Relaxed structures: In0.8125Al0.1875As/In0.6875Al0.3125As0.75Sb0.25 on In0.875Al0.125As(001)

Each layer is strained to the substrate's lattice, and an alloy is one quasirandom cell.

A superlattice of the two layers (Al11As42In37Sb6), relaxed in r2SCAN:
96
Lattice="8.5334 0 0 0 8.5334 0 0 0 36.1966" pbc="T T T"
In 4.26 8.483 0.734
In 0.003 4.292 0.765
Al 4.251 4.302 0.758
In 8.53 8.501 0.814
As 2.233 4.281 2.163
As 6.292 4.379 2.195
As 6.363 8.42 2.324
As 2.16 8.522 2.286
In 2.181 2.174 3.723
In 6.355 2.17 3.684
Al 6.359 6.36 3.707
In 2.171 6.361 3.751
As 8.422 6.385 5.091
As 8.526 2.139 5.162
As 4.378 6.293 5.211
As 4.279 2.233 5.291
Al 4.289 4.281 6.662
In 8.515 4.281 6.664
In 4.287 8.512 6.664
In 8.512 8.512 6.664
As 2.243 4.278 8.06
As 6.294 4.265 8.088
As 6.389 0.002 8.21
As 2.146 8.527 8.178
In 2.188 2.175 9.673
In 6.358 2.174 9.674
In 2.187 6.363 9.667
In 6.356 6.36 9.666
As 8.527 2.153 11.137
As 0 6.378 11.11
As 4.29 2.231 11.299
As 4.278 6.306 11.271
In 8.504 8.517 12.624
Al 4.299 4.286 12.692
In 8.507 4.28 12.667
In 4.306 8.52 12.722
As 2.23 4.268 14.028
As 2.102 0.005 14.134
As 6.313 4.365 14.167
As 6.445 8.439 14.272
In 2.131 2.171 15.597
In 2.122 6.369 15.59
Al 6.415 6.37 15.647
In 6.415 2.166 15.666
As 4.343 6.406 17.003
As 4.241 2.129 17.126
As 8.467 6.295 17.085
As 0.04 2.236 17.192
Al 0.085 4.299 18.548
In 4.212 4.308 18.58
In 0.064 8.504 18.601
In 4.199 8.497 18.59
As 2.037 4.304 20.047
Sb 6.507 4.297 20.125
As 2.143 8.504 20.213
Sb 6.383 8.505 20.268
In 2.122 2.196 21.65
In 2.13 6.339 21.731
In 6.388 2.186 21.88
In 6.384 6.345 21.974
As 0.047 2.165 23.282
As 4.201 2.278 23.309
As 4.189 6.27 23.423
As 0.063 6.375 23.364
In 4.19 0.053 24.746
In 0.086 0.032 24.792
Al 4.24 4.222 24.837
In 0.004 4.239 24.887
As 2.245 4.149 26.274
As 6.272 4.235 26.328
Sb 6.393 0.012 26.444
As 2.149 0.135 26.372
Al 2.15 2.177 27.75
In 2.207 6.382 27.673
Al 6.286 6.251 27.784
Al 6.39 2.267 27.856
As 4.229 2.16 29.107
As 0.051 2.262 29.151
As 4.311 6.375 29.216
Sb 8.478 6.288 29.274
In 4.211 0.036 30.668
In 0.067 0.13 30.747
In 4.176 4.231 30.725
Al 0.131 4.127 30.77
As 2.169 0.029 32.324
As 2.059 4.216 32.279
Sb 6.493 4.204 32.257
Sb 6.37 0.044 32.383
In 2.124 6.376 33.812
In 2.154 2.141 33.918
In 6.397 6.346 33.991
In 6.363 2.176 34.109
As 0.042 6.41 35.425
As 0.032 2.115 35.503
As 4.215 6.275 35.456
As 4.218 2.24 35.589
